Relaxed structures from a DFT study of these cases:
- octylphosphonic acid adsorbed on bare Cu(111)
- the reaction OctPO3H2 → C8H18O3P* + H* (by O-H scission; OctPO3H2 = octylphosphonic acid) on bare Cu(111)
- the reaction OctPO3H2 → C8H18O3P* + H* (by C-H scission; OctPO3H2 = octylphosphonic acid) on bare Cu(111)

They can include metastable forms and reference structures, such as a clean host or a free molecule. Learned potentials proposed many of the starting structures, and made any amorphous part.

A slab (C8Cu108H19O3P), relaxed in r2SCAN+rVV10 with the first 54 atoms held:
139
Lattice="13.0813 0 0 -6.5407 11.3288 0 0 0 30" pbc="T T F"
Cu 2.907 0 6
Cu 7.267 0 6
Cu 11.628 0 6
Cu 0.727 1.259 6
Cu 5.087 1.259 6
Cu 9.448 1.259 6
Cu -1.454 2.518 6
Cu 2.907 2.518 6
Cu 7.267 2.518 6
Cu 0.727 3.776 6
Cu 5.087 3.776 6
Cu 9.448 3.776 6
Cu -1.454 5.035 6
Cu 2.907 5.035 6
Cu 7.267 5.035 6
Cu -3.634 6.294 6
Cu 0.727 6.294 6
Cu 5.087 6.294 6
Cu -1.454 7.552 6
Cu 2.907 7.552 6
Cu 7.267 7.552 6
Cu -3.634 8.811 6
Cu 0.727 8.811 6
Cu 5.087 8.811 6
Cu -5.814 10.07 6
Cu -1.454 10.07 6
Cu 2.907 10.07 6
Cu 1.454 0 8.056
Cu 5.814 0 8.056
Cu 10.174 0 8.056
Cu -0.727 1.259 8.056
Cu 3.634 1.259 8.056
Cu 7.994 1.259 8.056
Cu 1.454 2.518 8.056
Cu 5.814 2.518 8.056
Cu 10.174 2.518 8.056
Cu -0.727 3.776 8.056
Cu 3.634 3.776 8.056
Cu 7.994 3.776 8.056
Cu -2.907 5.035 8.056
Cu 1.454 5.035 8.056
Cu 5.814 5.035 8.056
Cu -0.727 6.294 8.056
Cu 3.634 6.294 8.056
Cu 7.994 6.294 8.056
Cu -2.907 7.552 8.056
Cu 1.454 7.552 8.056
Cu 5.814 7.552 8.056
Cu -5.087 8.811 8.056
Cu -0.727 8.811 8.056
Cu 3.634 8.811 8.056
Cu -2.907 10.07 8.056
Cu 1.454 10.07 8.056
Cu 5.814 10.07 8.056
Cu 4.354 0.004 10.087
Cu 8.719 0 10.099
Cu 13.08 -0.001 10.1
Cu 2.177 1.26 10.098
Cu 6.537 1.258 10.1
Cu 10.898 1.257 10.1
Cu -0.004 2.513 10.098
Cu 4.36 2.515 10.101
Cu 8.717 2.512 10.099
Cu 2.179 3.773 10.097
Cu 6.54 3.774 10.1
Cu 10.896 3.773 10.094
Cu -0.002 5.031 10.095
Cu 4.361 5.032 10.096
Cu 8.722 5.031 10.095
Cu -2.171 6.307 10.132
Cu 2.183 6.294 10.094
Cu 6.541 6.29 10.097
Cu -0.014 7.553 10.124
Cu 4.364 7.551 10.101
Cu 8.721 7.55 10.094
Cu -2.171 8.796 10.122
Cu 2.183 8.809 10.092
Cu 6.54 8.812 10.1
Cu -4.361 10.073 10.09
Cu 0 10.072 10.085
Cu 4.359 10.069 10.101
Cu 2.905 0.001 12.132
Cu 7.264 0.002 12.145
Cu 0.726 1.254 12.139
Cu 5.085 1.261 12.147
Cu 9.444 1.256 12.14
Cu 2.906 2.512 12.139
Cu 7.265 2.513 12.139
Cu 11.625 2.506 12.138
Cu 0.729 3.763 12.132
Cu 5.087 3.771 12.138
Cu 9.443 3.768 12.133
Cu -1.454 5.003 12.12
Cu 2.913 5.024 12.13
Cu 7.261 5.027 12.14
Cu 0.745 6.273 12.109
Cu 5.086 6.286 12.133
Cu 9.423 6.283 12.122
Cu 7.26 7.548 12.129
Cu 2.906 7.554 12.131
Cu -3.656 8.822 12.109
Cu 0.744 8.838 12.109
Cu 5.085 8.81 12.14
Cu -1.45 10.102 12.103
Cu 2.91 10.077 12.138
Cu 7.263 10.071 12.14
Cu 5.086 11.327 12.139
Cu -1.454 7.559 12.252
O -1.29 7.447 14.266
H -0.245 9.949 14.369
H 2.563 7.55 14.503
H 4.949 8.393 14.742
H -3.976 7.3 14.815
H -3.237 9.728 14.834
H 2.064 5.059 14.946
H 4.375 5.939 14.917
H 6.733 6.687 14.88
H 7.403 9.107 14.862
H 0.703 6.124 15.19
O -0.394 9.635 15.288
P -1.393 8.416 15.401
C 2.655 7.071 15.494
C 1.703 5.884 15.569
C 4.105 6.661 15.703
C 6.538 7.343 15.742
C 5.093 7.818 15.672
C -4.092 7.93 15.708
C 7.564 8.467 15.743
C -3.04 9.04 15.669
H 2.371 7.846 16.215
H 4.883 8.514 16.493
H 1.621 5.497 16.59
H 6.677 6.718 16.633
H -3.913 7.279 16.57
H 7.422 9.109 16.62
H -3.036 9.64 16.584
H 4.203 6.12 16.653
H -0.249 7.156 16.711
O -1.008 7.751 16.782

A slab (C8Cu108H19O3P), relaxed in r2SCAN+rVV10 with the first 54 atoms held:
139
Lattice="13.0813 0 0 -6.5407 11.3288 0 0 0 30" pbc="T T F"
Cu 2.907 0 6
Cu 7.267 0 6
Cu 11.628 0 6
Cu 0.727 1.259 6
Cu 5.087 1.259 6
Cu 9.448 1.259 6
Cu -1.454 2.518 6
Cu 2.907 2.518 6
Cu 7.267 2.518 6
Cu 0.727 3.776 6
Cu 5.087 3.776 6
Cu 9.448 3.776 6
Cu -1.454 5.035 6
Cu 2.907 5.035 6
Cu 7.267 5.035 6
Cu -3.634 6.294 6
Cu 0.727 6.294 6
Cu 5.087 6.294 6
Cu -1.454 7.552 6
Cu 2.907 7.552 6
Cu 7.267 7.552 6
Cu -3.634 8.811 6
Cu 0.727 8.811 6
Cu 5.087 8.811 6
Cu -5.814 10.07 6
Cu -1.454 10.07 6
Cu 2.907 10.07 6
Cu 1.454 0 8.056
Cu 5.814 0 8.056
Cu 10.174 0 8.056
Cu -0.727 1.259 8.056
Cu 3.634 1.259 8.056
Cu 7.994 1.259 8.056
Cu 1.454 2.518 8.056
Cu 5.814 2.518 8.056
Cu 10.174 2.518 8.056
Cu -0.727 3.776 8.056
Cu 3.634 3.776 8.056
Cu 7.994 3.776 8.056
Cu -2.907 5.035 8.056
Cu 1.454 5.035 8.056
Cu 5.814 5.035 8.056
Cu -0.727 6.294 8.056
Cu 3.634 6.294 8.056
Cu 7.994 6.294 8.056
Cu -2.907 7.552 8.056
Cu 1.454 7.552 8.056
Cu 5.814 7.552 8.056
Cu -5.087 8.811 8.056
Cu -0.727 8.811 8.056
Cu 3.634 8.811 8.056
Cu -2.907 10.07 8.056
Cu 1.454 10.07 8.056
Cu 5.814 10.07 8.056
Cu 0.009 0.012 10.128
Cu 4.363 -0.001 10.094
Cu 2.164 1.254 10.127
Cu 6.546 1.257 10.098
Cu 10.898 1.257 10.088
Cu 0.007 2.501 10.117
Cu 4.364 2.512 10.092
Cu 8.723 2.519 10.1
Cu -2.183 3.782 10.085
Cu 2.178 3.774 10.096
Cu 6.544 3.774 10.097
Cu -0.005 5.037 10.088
Cu 4.36 5.031 10.1
Cu 8.722 5.034 10.101
Cu -2.182 6.295 10.1
Cu 2.177 6.292 10.101
Cu 6.541 6.291 10.099
Cu 4.357 7.546 10.1
Cu 8.72 7.55 10.099
Cu -0.002 7.552 10.099
Cu -2.18 8.81 10.099
Cu 2.18 8.809 10.1
Cu 6.539 8.808 10.093
Cu -4.361 10.066 10.098
Cu 0.001 10.07 10.099
Cu 4.36 10.064 10.091
Cu 2.18 11.326 10.099
Cu 5.095 1.253 12.131
Cu 9.441 1.256 12.136
Cu 2.93 2.527 12.11
Cu 7.27 2.514 12.139
Cu 11.595 2.53 12.102
Cu 0.717 3.804 12.108
Cu 5.099 3.773 12.131
Cu 9.444 3.777 12.145
Cu -1.458 5.031 12.139
Cu 2.906 5.037 12.133
Cu 7.269 5.031 12.138
Cu 0.719 6.298 12.138
Cu 5.091 6.287 12.134
Cu 9.447 6.29 12.14
Cu -1.455 7.549 12.138
Cu 7.268 7.542 12.139
Cu 2.905 7.55 12.14
Cu -3.632 8.801 12.138
Cu 0.726 8.808 12.137
Cu 5.087 8.804 12.127
Cu 7.268 10.044 12.123
Cu -1.447 10.063 12.138
Cu 2.902 10.064 12.14
Cu -3.612 11.306 12.12
Cu 0.729 11.325 12.139
Cu 5.061 11.32 12.109
Cu 0.719 1.263 12.249
O 0.901 1.387 14.262
H -0.753 3.549 14.343
H 2.698 4.795 14.495
H 3.156 7.292 14.731
H 11.025 0.868 14.809
H 5.527 7.983 14.842
H 6.2 10.333 14.794
H 4.616 3.127 14.93
H 4.998 5.571 14.883
H 3.776 9.78 14.851
H 3.018 2.476 15.191
O -0.541 3.273 15.263
P 0.004 1.796 15.386
C 3.168 4.641 15.483
C 11.713 0.691 15.649
C 3.725 3.226 15.56
C 4.247 5.695 15.679
C 3.737 7.129 15.654
C 4.872 8.141 15.713
C 4.417 9.593 15.726
C 5.6 10.551 15.688
H 2.359 4.784 16.21
H 3.037 7.294 16.483
H 6.252 10.378 16.549
H 11.191 0.997 16.56
H 4.029 2.969 16.58
H 4.777 5.511 16.622
H 5.495 7.944 16.595
H 3.797 9.788 16.609
H 1.654 2.165 16.711
O 0.76 1.8 16.775

A slab (C8Cu108H19O3P), relaxed in r2SCAN+rVV10 with the first 54 atoms held:
139
Lattice="13.0813 0 0 -6.5407 11.3288 0 0 0 30" pbc="T T F"
Cu 2.907 0 6
Cu 7.267 0 6
Cu 11.628 0 6
Cu 0.727 1.259 6
Cu 5.087 1.259 6
Cu 9.448 1.259 6
Cu -1.454 2.518 6
Cu 2.907 2.518 6
Cu 7.267 2.518 6
Cu 0.727 3.776 6
Cu 5.087 3.776 6
Cu 9.448 3.776 6
Cu -1.454 5.035 6
Cu 2.907 5.035 6
Cu 7.267 5.035 6
Cu -3.634 6.294 6
Cu 0.727 6.294 6
Cu 5.087 6.294 6
Cu -1.454 7.552 6
Cu 2.907 7.552 6
Cu 7.267 7.552 6
Cu -3.634 8.811 6
Cu 0.727 8.811 6
Cu 5.087 8.811 6
Cu -5.814 10.07 6
Cu -1.454 10.07 6
Cu 2.907 10.07 6
Cu 1.454 0 8.056
Cu 5.814 0 8.056
Cu 10.174 0 8.056
Cu -0.727 1.259 8.056
Cu 3.634 1.259 8.056
Cu 7.994 1.259 8.056
Cu 1.454 2.518 8.056
Cu 5.814 2.518 8.056
Cu 10.174 2.518 8.056
Cu -0.727 3.776 8.056
Cu 3.634 3.776 8.056
Cu 7.994 3.776 8.056
Cu -2.907 5.035 8.056
Cu 1.454 5.035 8.056
Cu 5.814 5.035 8.056
Cu -0.727 6.294 8.056
Cu 3.634 6.294 8.056
Cu 7.994 6.294 8.056
Cu -2.907 7.552 8.056
Cu 1.454 7.552 8.056
Cu 5.814 7.552 8.056
Cu -5.087 8.811 8.056
Cu -0.727 8.811 8.056
Cu 3.634 8.811 8.056
Cu -2.907 10.07 8.056
Cu 1.454 10.07 8.056
Cu 5.814 10.07 8.056
Cu 2.18 1.255 10.098
Cu 6.541 1.258 10.099
Cu 10.9 1.254 10.091
Cu 0.008 2.53 10.128
Cu 4.363 2.517 10.094
Cu 8.721 2.516 10.099
Cu 2.165 3.772 10.126
Cu 6.546 3.775 10.097
Cu 10.898 3.775 10.089
Cu 0.007 5.019 10.118
Cu 4.363 5.031 10.092
Cu 8.723 5.036 10.099
Cu -2.183 6.299 10.086
Cu 2.178 6.292 10.097
Cu 6.544 6.292 10.097
Cu 4.359 7.55 10.1
Cu -4.359 7.552 10.1
Cu -0.006 7.555 10.089
Cu -2.182 8.813 10.101
Cu 2.176 8.81 10.101
Cu 6.541 8.81 10.098
Cu -4.362 10.068 10.099
Cu -0.002 10.07 10.1
Cu 4.357 10.064 10.099
Cu -2.179 11.327 10.099
Cu 2.179 11.327 10.1
Cu 6.538 11.326 10.093
Cu 0.727 1.231 12.123
Cu 5.094 1.251 12.139
Cu 9.442 1.254 12.139
Cu 2.93 2.494 12.119
Cu 7.268 2.516 12.138
Cu 11.602 2.51 12.111
Cu 5.094 3.771 12.13
Cu 9.441 3.774 12.137
Cu -1.484 5.047 12.106
Cu 2.93 5.047 12.109
Cu 7.27 5.032 12.137
Cu 0.716 6.321 12.11
Cu 5.099 6.292 12.13
Cu 9.444 6.295 12.144
Cu -1.458 7.548 12.142
Cu 7.269 7.549 12.138
Cu 2.906 7.555 12.135
Cu -3.635 8.808 12.139
Cu 0.72 8.815 12.141
Cu 5.09 8.807 12.133
Cu -1.455 10.065 12.14
Cu 2.905 10.068 12.141
Cu 7.266 10.061 12.14
Cu -3.631 11.317 12.137
Cu 0.726 11.326 12.138
Cu 5.085 11.324 12.126
Cu 0.72 3.779 12.244
O 0.961 3.861 14.253
H -0.713 5.989 14.373
H 2.834 7.22 14.507
H -0.21 1.434 14.813
H 11.112 3.263 14.841
H 3.314 9.702 14.752
H 10.46 0.841 14.872
H 4.729 5.526 14.931
H 5.142 7.968 14.904
H 5.687 10.387 14.877
H 3.123 4.893 15.19
O -0.508 5.704 15.291
P 0.074 4.239 15.396
C 3.3 7.055 15.495
C 3.84 5.632 15.562
C 11.101 0.665 15.749
C -0.812 1.641 15.708
C -1.268 3.101 15.673
C 4.39 8.096 15.698
C 3.89 9.533 15.677
C 5.025 10.544 15.743
H 2.492 7.203 16.223
H 3.188 9.699 16.503
H 10.478 0.858 16.63
H -0.153 1.479 16.568
H -1.787 3.395 16.59
H 4.141 5.364 16.58
H 4.915 7.903 16.642
H 5.641 10.351 16.631
H 1.744 4.62 16.693
O 0.854 4.249 16.771

A slab (C8Cu108H19O3P), relaxed in r2SCAN+rVV10 with the first 54 atoms held:
139
Lattice="13.0813 0 0 -6.5407 11.3288 0 0 0 30" pbc="T T F"
Cu 2.907 0 6
Cu 7.267 0 6
Cu 11.628 0 6
Cu 0.727 1.259 6
Cu 5.087 1.259 6
Cu 9.448 1.259 6
Cu -1.454 2.518 6
Cu 2.907 2.518 6
Cu 7.267 2.518 6
Cu 0.727 3.776 6
Cu 5.087 3.776 6
Cu 9.448 3.776 6
Cu -1.454 5.035 6
Cu 2.907 5.035 6
Cu 7.267 5.035 6
Cu -3.634 6.294 6
Cu 0.727 6.294 6
Cu 5.087 6.294 6
Cu -1.454 7.552 6
Cu 2.907 7.552 6
Cu 7.267 7.552 6
Cu -3.634 8.811 6
Cu 0.727 8.811 6
Cu 5.087 8.811 6
Cu -5.814 10.07 6
Cu -1.454 10.07 6
Cu 2.907 10.07 6
Cu 1.454 0 8.056
Cu 5.814 0 8.056
Cu 10.174 0 8.056
Cu -0.727 1.259 8.056
Cu 3.634 1.259 8.056
Cu 7.994 1.259 8.056
Cu 1.454 2.518 8.056
Cu 5.814 2.518 8.056
Cu 10.174 2.518 8.056
Cu -0.727 3.776 8.056
Cu 3.634 3.776 8.056
Cu 7.994 3.776 8.056
Cu -2.907 5.035 8.056
Cu 1.454 5.035 8.056
Cu 5.814 5.035 8.056
Cu -0.727 6.294 8.056
Cu 3.634 6.294 8.056
Cu 7.994 6.294 8.056
Cu -2.907 7.552 8.056
Cu 1.454 7.552 8.056
Cu 5.814 7.552 8.056
Cu -5.087 8.811 8.056
Cu -0.727 8.811 8.056
Cu 3.634 8.811 8.056
Cu -2.907 10.07 8.056
Cu 1.454 10.07 8.056
Cu 5.814 10.07 8.056
Cu 2.181 1.256 10.098
Cu 6.539 1.257 10.098
Cu 10.897 1.257 10.095
Cu 0 2.514 10.097
Cu 4.36 2.515 10.098
Cu 8.719 2.512 10.089
Cu -2.171 3.791 10.127
Cu 2.182 3.774 10.093
Cu 6.541 3.775 10.099
Cu -0.014 5.032 10.129
Cu 4.364 5.033 10.097
Cu 8.717 5.032 10.082
Cu -2.171 6.281 10.118
Cu 2.182 6.289 10.093
Cu 6.542 6.294 10.1
Cu -0.003 7.55 10.099
Cu -4.362 7.56 10.082
Cu 4.36 7.551 10.103
Cu -2.185 8.811 10.094
Cu 2.179 8.808 10.098
Cu 6.541 8.81 10.101
Cu -4.361 10.071 10.1
Cu -0.004 10.068 10.098
Cu 4.358 10.069 10.102
Cu -2.181 11.326 10.1
Cu 2.176 11.324 10.098
Cu 6.54 11.326 10.099
Cu 0.731 1.249 12.136
Cu 5.085 1.255 12.138
Cu 9.439 1.255 12.128
Cu 2.913 2.51 12.139
Cu 7.26 2.511 12.138
Cu 11.629 2.495 12.12
Cu 0.748 3.755 12.122
Cu 5.088 3.769 12.134
Cu 9.42 3.768 12.107
Cu 2.91 5.028 12.128
Cu 7.264 5.031 12.138
Cu 0.75 6.309 12.118
Cu 5.091 6.287 12.133
Cu 9.415 6.302 12.09
Cu -1.46 7.579 12.122
Cu 2.909 7.552 12.137
Cu 7.269 7.552 12.145
Cu -3.639 8.804 12.144
Cu 0.723 8.816 12.136
Cu 5.092 8.809 12.135
Cu -5.812 10.067 12.139
Cu -1.459 10.073 12.142
Cu 2.901 10.068 12.134
Cu -3.634 11.323 12.138
Cu 0.72 11.327 12.136
Cu 5.088 11.322 12.136
Cu -1.46 5.036 12.245
O -1.252 5.254 14.259
H -3.489 6.762 14.44
H 3.047 7.443 14.637
H 11.557 0.011 14.687
H 9.357 1.19 14.747
H 11.468 2.511 14.685
H 9.24 3.7 14.724
H 5.281 6.258 14.667
H 5.121 8.804 14.651
H 2.924 9.988 14.701
O -3.247 6.468 15.345
P -2.232 5.258 15.386
H 4.021 5.303 15.449
C 4.594 6.231 15.523
C 3.696 7.457 15.529
C 4.476 8.763 15.546
C 10.035 1.21 15.616
C 10.836 2.504 15.586
C 9.937 3.74 15.574
C 3.592 9.999 15.579
C 4.378 11.301 15.586
H 11.519 2.546 16.44
H 5.208 6.185 16.426
H 3.018 7.424 16.391
H 5.162 8.773 16.403
H 5.067 11.315 16.44
H 9.391 1.189 16.504
H 9.329 3.817 16.48
H 2.933 9.96 16.456
O -1.522 5.424 16.792
H -0.83 6.097 16.787

A slab (C8Cu108H19O3P), relaxed in r2SCAN+rVV10 with the first 54 atoms held:
139
Lattice="13.0813 0 0 -6.5407 11.3288 0 0 0 30" pbc="T T F"
Cu 2.907 0 6
Cu 7.267 0 6
Cu 11.628 0 6
Cu 0.727 1.259 6
Cu 5.087 1.259 6
Cu 9.448 1.259 6
Cu -1.454 2.518 6
Cu 2.907 2.518 6
Cu 7.267 2.518 6
Cu 0.727 3.776 6
Cu 5.087 3.776 6
Cu 9.448 3.776 6
Cu -1.454 5.035 6
Cu 2.907 5.035 6
Cu 7.267 5.035 6
Cu -3.634 6.294 6
Cu 0.727 6.294 6
Cu 5.087 6.294 6
Cu -1.454 7.552 6
Cu 2.907 7.552 6
Cu 7.267 7.552 6
Cu -3.634 8.811 6
Cu 0.727 8.811 6
Cu 5.087 8.811 6
Cu -5.814 10.07 6
Cu -1.454 10.07 6
Cu 2.907 10.07 6
Cu 1.454 0 8.056
Cu 5.814 0 8.056
Cu 10.174 0 8.056
Cu -0.727 1.259 8.056
Cu 3.634 1.259 8.056
Cu 7.994 1.259 8.056
Cu 1.454 2.518 8.056
Cu 5.814 2.518 8.056
Cu 10.174 2.518 8.056
Cu -0.727 3.776 8.056
Cu 3.634 3.776 8.056
Cu 7.994 3.776 8.056
Cu -2.907 5.035 8.056
Cu 1.454 5.035 8.056
Cu 5.814 5.035 8.056
Cu -0.727 6.294 8.056
Cu 3.634 6.294 8.056
Cu 7.994 6.294 8.056
Cu -2.907 7.552 8.056
Cu 1.454 7.552 8.056
Cu 5.814 7.552 8.056
Cu -5.087 8.811 8.056
Cu -0.727 8.811 8.056
Cu 3.634 8.811 8.056
Cu -2.907 10.07 8.056
Cu 1.454 10.07 8.056
Cu 5.814 10.07 8.056
Cu 4.364 0 10.097
Cu 8.72 0.001 10.099
Cu 2.181 1.258 10.097
Cu 6.542 1.259 10.1
Cu 10.898 1.255 10.093
Cu 0.002 2.527 10.124
Cu 4.364 2.519 10.095
Cu 8.72 2.517 10.101
Cu 2.162 3.772 10.132
Cu 6.544 3.776 10.1
Cu 10.897 3.773 10.087
Cu 0.009 5.019 10.12
Cu 4.362 5.03 10.094
Cu 8.721 5.035 10.1
Cu -2.183 6.302 10.084
Cu 2.181 6.292 10.096
Cu 6.542 6.29 10.099
Cu 4.361 7.548 10.099
Cu -4.36 7.551 10.1
Cu -0.004 7.552 10.093
Cu -2.181 8.815 10.098
Cu 2.178 8.81 10.099
Cu 6.541 8.807 10.097
Cu -4.359 10.068 10.096
Cu -0.001 10.071 10.098
Cu 4.357 10.063 10.097
Cu 6.536 11.325 10.092
Cu 0.73 1.226 12.109
Cu 5.094 1.254 12.139
Cu 9.439 1.254 12.145
Cu 2.93 2.5 12.123
Cu 7.269 2.517 12.139
Cu 11.591 2.508 12.119
Cu 5.092 3.774 12.137
Cu 9.445 3.779 12.15
Cu -1.484 5.048 12.087
Cu 2.925 5.045 12.123
Cu 7.269 5.033 12.142
Cu 0.727 6.315 12.116
Cu 5.094 6.291 12.138
Cu 9.444 6.294 12.145
Cu 7.268 7.547 12.138
Cu -1.457 7.554 12.134
Cu 2.91 7.557 12.133
Cu -3.634 8.807 12.138
Cu 0.724 8.816 12.136
Cu 5.09 8.808 12.132
Cu -1.453 10.068 12.138
Cu 2.903 10.07 12.135
Cu 7.27 10.057 12.129
Cu -3.626 11.319 12.132
Cu 0.726 11.327 12.138
Cu 5.08 11.325 12.126
Cu 0.719 3.777 12.244
O 0.567 3.481 14.254
H -1.93 4.701 14.432
H 0.136 0.582 14.819
H 2.237 5.615 14.872
H 4.006 7.34 14.947
H 5.872 9.006 14.987
H 4.673 10.283 14.956
H -5.247 10.625 15.025
H 0.921 6.743 15.135
H 2.754 8.561 15.054
O -1.373 4.945 15.201
P -0.127 4.02 15.462
C 5.27 9.658 15.636
C -5.892 11.31 15.584
C 1.649 6.11 15.656
C 3.412 7.926 15.663
H -0.312 1.979 16.098
H 1.311 0.632 16.164
O -0.67 2.838 16.369
C 0.922 5.042 16.477
C 2.572 6.975 16.505
C 4.344 8.802 16.489
C 6.2 10.546 16.454
H 1.641 4.374 16.96
H 3.239 6.328 17.088
H 4.95 8.166 17.146
H 3.751 9.447 17.149
H 5.597 11.239 17.054
H 1.98 7.544 17.232
H 6.751 9.93 17.172
H 0.307 5.485 17.266

A slab (C8Cu108H19O3P), relaxed in r2SCAN+rVV10 with the first 54 atoms held:
139
Lattice="13.0813 0 0 -6.5407 11.3288 0 0 0 30" pbc="T T F"
Cu 2.907 0 6
Cu 7.267 0 6
Cu 11.628 0 6
Cu 0.727 1.259 6
Cu 5.087 1.259 6
Cu 9.448 1.259 6
Cu -1.454 2.518 6
Cu 2.907 2.518 6
Cu 7.267 2.518 6
Cu 0.727 3.776 6
Cu 5.087 3.776 6
Cu 9.448 3.776 6
Cu -1.454 5.035 6
Cu 2.907 5.035 6
Cu 7.267 5.035 6
Cu -3.634 6.294 6
Cu 0.727 6.294 6
Cu 5.087 6.294 6
Cu -1.454 7.552 6
Cu 2.907 7.552 6
Cu 7.267 7.552 6
Cu -3.634 8.811 6
Cu 0.727 8.811 6
Cu 5.087 8.811 6
Cu -5.814 10.07 6
Cu -1.454 10.07 6
Cu 2.907 10.07 6
Cu 1.454 0 8.056
Cu 5.814 0 8.056
Cu 10.174 0 8.056
Cu -0.727 1.259 8.056
Cu 3.634 1.259 8.056
Cu 7.994 1.259 8.056
Cu 1.454 2.518 8.056
Cu 5.814 2.518 8.056
Cu 10.174 2.518 8.056
Cu -0.727 3.776 8.056
Cu 3.634 3.776 8.056
Cu 7.994 3.776 8.056
Cu -2.907 5.035 8.056
Cu 1.454 5.035 8.056
Cu 5.814 5.035 8.056
Cu -0.727 6.294 8.056
Cu 3.634 6.294 8.056
Cu 7.994 6.294 8.056
Cu -2.907 7.552 8.056
Cu 1.454 7.552 8.056
Cu 5.814 7.552 8.056
Cu -5.087 8.811 8.056
Cu -0.727 8.811 8.056
Cu 3.634 8.811 8.056
Cu -2.907 10.07 8.056
Cu 1.454 10.07 8.056
Cu 5.814 10.07 8.056
Cu 0 0.001 10.1
Cu 4.357 -0.001 10.098
Cu 8.719 -0.001 10.102
Cu 2.18 1.257 10.1
Cu 6.537 1.254 10.098
Cu 10.901 1.257 10.099
Cu 0.002 2.516 10.098
Cu 4.36 2.516 10.098
Cu 8.717 2.516 10.095
Cu -2.18 3.773 10.097
Cu 2.181 3.774 10.098
Cu 6.539 3.772 10.09
Cu 0.002 5.033 10.093
Cu 4.361 5.034 10.099
Cu 8.73 5.05 10.127
Cu -2.194 6.292 10.129
Cu 2.184 6.292 10.097
Cu 6.538 6.292 10.083
Cu -4.351 7.54 10.118
Cu 0.002 7.548 10.093
Cu 4.363 7.554 10.1
Cu -2.183 8.809 10.099
Cu 2.181 8.81 10.102
Cu 6.54 8.819 10.082
Cu -4.365 10.071 10.094
Cu -0.001 10.067 10.099
Cu 4.362 10.069 10.101
Cu 2.903 0.004 12.141
Cu 0.727 1.254 12.138
Cu 5.082 1.257 12.137
Cu 9.449 1.253 12.136
Cu -1.448 2.509 12.136
Cu 2.906 2.514 12.138
Cu 7.259 2.515 12.129
Cu 0.734 3.769 12.139
Cu 5.08 3.771 12.138
Cu 9.45 3.754 12.12
Cu -1.432 5.014 12.122
Cu 2.909 5.029 12.135
Cu 7.241 5.028 12.108
Cu 0.731 6.287 12.128
Cu 5.085 6.29 12.138
Cu 2.912 7.546 12.132
Cu -1.43 7.568 12.117
Cu 7.235 7.561 12.091
Cu -3.64 8.839 12.122
Cu 0.73 8.811 12.138
Cu 5.09 8.811 12.144
Cu -1.456 10.075 12.135
Cu 2.913 10.068 12.134
Cu 7.263 10.063 12.144
Cu 0.722 11.327 12.135
Cu 5.089 11.327 12.139
Cu 9.441 6.296 12.247
O -3.441 6.507 14.262
H 7.387 8.002 14.44
H 0.926 8.69 14.63
H 9.391 1.273 14.687
H 7.183 2.435 14.741
H 9.287 3.768 14.686
H 7.053 4.948 14.721
H 3.171 7.527 14.665
H 2.984 10.073 14.653
H 0.771 11.23 14.698
O 7.64 7.718 15.345
P 8.658 6.511 15.387
H 1.918 6.559 15.442
C 2.481 7.492 15.519
C 1.571 8.709 15.524
C 2.336 10.023 15.546
C 8.751 1.229 15.585
C 7.858 2.46 15.612
C 8.652 3.757 15.585
C 7.749 4.991 15.572
C 1.438 11.249 15.577
H 9.438 1.25 16.44
H 9.333 3.802 16.442
H 3.093 7.45 16.424
H 0.891 8.667 16.383
H 3.019 10.04 16.405
H 7.211 2.434 16.498
H 7.139 5.065 16.478
H 0.778 11.202 16.453
O -3.718 6.678 16.795
H -3.033 7.357 16.795
